Relaxed structures from a DFT study of these cases:
- butanethiol adsorbed on hydroxylated hexagonal La2O3(0001), with 10.0 OH per nm²
- the reaction OH* + BuSH → SBu* + H2O (BuSH = butanethiol) on hydroxylated hexagonal La2O3(0001), with 10.0 OH per nm²
- the reaction BuSH → SBu* + H* (by S-H scission; BuSH = butanethiol) on hydroxylated hexagonal La2O3(0001), with 10.0 OH per nm²

They can include metastable forms and reference structures, such as a clean host or a free molecule. Learned potentials proposed many of the starting structures, and made any amorphous part.

A slab (C4H20La36O59S), relaxed in r2SCAN+rVV10 with the first 45 atoms held:
120
Lattice="11.7859 0 0 -5.893 10.2069 0 0 0 32.5" pbc="T T F"
O 1.963 1.134 6
O 5.892 1.134 6
O 9.82 1.134 6
O -0.001 4.536 6
O 3.927 4.536 6
O 7.856 4.536 6
O -1.966 7.938 6
O 1.963 7.938 6
O 5.892 7.938 6
La -0.001 2.267 6.603
La 3.928 2.267 6.603
La 7.856 2.267 6.603
La -1.965 5.67 6.603
La 1.963 5.67 6.603
La 5.892 5.67 6.603
La -3.93 9.072 6.603
La -0.001 9.072 6.603
La 3.928 9.072 6.603
O 3.926 0 8.106
O 7.855 0 8.106
O 11.784 0 8.106
O 1.962 3.402 8.106
O 5.891 3.402 8.106
O 9.82 3.402 8.106
O -0.002 6.805 8.106
O 3.926 6.805 8.106
O 7.855 6.805 8.106
La 1.96 1.131 9.585
La 5.888 1.131 9.585
La 9.817 1.131 9.585
La -0.005 4.533 9.585
La 3.924 4.533 9.585
La 7.853 4.533 9.585
La -1.969 7.936 9.585
La 1.96 7.936 9.585
La 5.888 7.936 9.585
O -0.004 2.265 10.241
O 3.924 2.265 10.241
O 7.853 2.265 10.241
O -1.968 5.668 10.241
O 1.96 5.668 10.241
O 5.889 5.668 10.241
O -3.933 9.07 10.241
O -0.004 9.07 10.241
O 3.924 9.07 10.241
O 5.89 1.043 12.022
O 1.9 1.172 12.045
O 9.884 1.165 12.036
O 5.895 7.928 11.96
O 3.995 4.574 12.079
O 7.804 4.578 12.082
O -1.944 7.903 12.134
O 1.907 7.885 12.121
O -0.016 4.564 12.257
La 3.92 2.231 12.68
La 7.871 2.225 12.663
La 2.048 5.631 12.749
La 5.892 5.776 12.73
La -0.006 9.065 12.663
La 3.966 9.082 12.74
La 0.001 2.243 12.795
La -2.062 5.641 12.765
La -4.001 9.105 12.756
O 5.936 2.821 14.174
O 5.775 9.884 14.185
O 9.264 3.222 14.316
O 2.544 3.276 14.304
O 4.027 7.15 14.292
O -4.027 7.272 14.322
O 8.097 0.172 14.392
O 3.667 0.271 14.458
H 5.901 3.682 14.667
O -0.07 8.675 15.029
O 1.635 5.878 15.119
O 5.923 5.202 15.244
O -1.755 5.82 15.176
O 0.055 2.37 15.325
La 5.915 0.813 15.674
La 9.812 1.335 15.71
La 5.871 7.803 15.746
La 2.114 1.444 15.843
La 3.698 4.73 15.801
La 8.075 4.573 15.901
La -2.108 7.959 15.93
La 2.019 8.032 15.913
La -0.005 4.629 16.168
O 4.371 2.499 16.613
O 7.602 2.295 16.725
O -4.237 9.383 16.663
O 4.21 9.403 16.805
O 7.869 6.579 17.267
O 3.832 6.651 17.268
O -0.026 6.915 17.302
O -1.807 3.529 17.379
O 1.912 3.628 17.36
H 7.643 1.773 17.538
H 4.25 2.203 17.525
O 1.365 9.847 17.451
H -4.027 9.347 17.608
H 3.874 9.272 17.697
H 0.627 9.514 17.978
H 3.867 6.674 18.227
H -3.865 6.767 18.208
H -0.114 7.112 18.239
H 9.623 3.341 18.25
H 2.167 3.581 18.285
S -1.9 10.003 18.295
H 5.145 4.179 18.827
H 6.008 1.854 18.948
H 3.514 2.355 19.435
C 4.996 0.157 19.792
H -0.036 9.692 19.828
C 5.473 1.603 19.872
C 4.793 4.049 19.856
H 3.979 4.758 20.028
C 4.35 2.611 20.097
H 5.618 4.324 20.518
H 6.205 1.694 20.684
H -1.521 10.126 20.657
H 3.963 2.501 21.115

A slab (C4H22La36O60S), relaxed in r2SCAN+rVV10 with the first 45 atoms held:
123
Lattice="11.7859 0 0 -5.893 10.2069 0 0 0 32.5" pbc="T T F"
O 1.963 1.134 6
O 5.891 1.134 6
O 9.82 1.134 6
O -0.001 4.536 6
O 3.927 4.536 6
O 7.856 4.536 6
O -1.966 7.938 6
O 1.963 7.938 6
O 5.891 7.938 6
La -0.001 2.267 6.603
La 3.928 2.267 6.603
La 7.856 2.267 6.603
La -1.965 5.67 6.603
La 1.963 5.67 6.603
La 5.892 5.67 6.603
La -3.93 9.072 6.603
La -0.001 9.072 6.603
La 3.928 9.072 6.603
O 3.926 0 8.106
O 7.855 0 8.106
O 11.784 0 8.106
O 1.962 3.402 8.106
O 5.891 3.402 8.106
O 9.82 3.402 8.106
O -0.002 6.805 8.106
O 3.926 6.805 8.106
O 7.855 6.805 8.106
La 1.96 1.131 9.585
La 5.888 1.131 9.585
La 9.817 1.131 9.585
La -0.005 4.533 9.585
La 3.924 4.533 9.585
La 7.853 4.533 9.585
La -1.969 7.936 9.585
La 1.96 7.936 9.585
La 5.888 7.936 9.585
O -0.004 2.265 10.241
O 3.924 2.265 10.241
O 7.853 2.265 10.241
O -1.968 5.668 10.241
O 1.96 5.668 10.241
O 5.889 5.668 10.241
O -3.933 9.07 10.241
O -0.004 9.07 10.241
O 3.924 9.07 10.241
O 5.881 1.042 12.025
O 1.903 1.176 12.028
O 9.878 1.184 12.029
O 5.883 7.926 11.959
O 3.978 4.575 12.092
O 7.78 4.578 12.078
O -1.918 7.884 12.149
O 1.93 7.89 12.139
O 0.007 4.557 12.263
La 3.907 2.226 12.679
La 7.859 2.227 12.674
La -2.05 5.614 12.736
La 5.884 5.779 12.729
La -3.994 9.109 12.728
La 0.007 9.063 12.662
La 3.991 9.122 12.745
La -0.007 2.221 12.824
La 2.047 5.628 12.778
O 5.951 9.96 14.121
O 5.874 2.804 14.191
O 2.516 3.221 14.321
O 9.215 3.257 14.32
O -4.035 7.189 14.298
O 4.026 7.302 14.334
O 3.633 0.137 14.434
O 8.119 0.25 14.403
H 5.875 3.669 14.675
O 0.029 8.663 15.036
O -1.663 5.866 15.116
O 5.848 5.209 15.245
O 1.727 5.827 15.191
O -0.07 2.403 15.371
La 5.92 0.799 15.699
La 1.965 1.372 15.784
La 8.068 4.711 15.817
La 5.89 7.79 15.762
La -2.127 8.024 15.756
La 9.653 1.426 15.854
La 3.69 4.58 15.93
La 2.121 8.025 15.892
La -0.004 4.649 16.191
O 4.228 2.257 16.692
O 7.421 2.508 16.668
O -4.118 9.34 16.713
O 4.412 9.466 16.754
O 3.88 6.669 17.248
O 7.927 6.627 17.251
O 1.744 10.028 17.342
O -1.918 3.634 17.387
O 1.857 3.639 17.377
O 0.009 7.083 17.433
H 3.935 2.003 17.593
H 7.519 2.251 17.591
H 3.993 9.373 17.617
O -1.108 9.595 17.64
H -4.071 9.34 17.681
H -0.646 8.765 17.914
H 1.996 3.08 18.159
H 3.875 6.68 18.209
H -3.832 6.825 18.19
H 1.304 9.977 18.195
H 9.627 3.605 18.316
H 6.136 3.952 18.278
H -1.792 9.962 18.303
H 0.109 6.811 18.352
H 5.67 5.482 19.027
H 3.808 3.745 19.098
S 2.67 0.895 19.165
C 5.853 4.423 19.226
H 5.447 1.77 19.363
C 4.637 3.718 19.815
H 6.713 4.358 19.9
C 4.932 2.271 20.194
C 3.699 1.457 20.581
H 4.285 4.252 20.705
H 5.637 2.27 21.037
H 4.003 0.562 21.127
H 3.066 2.042 21.254
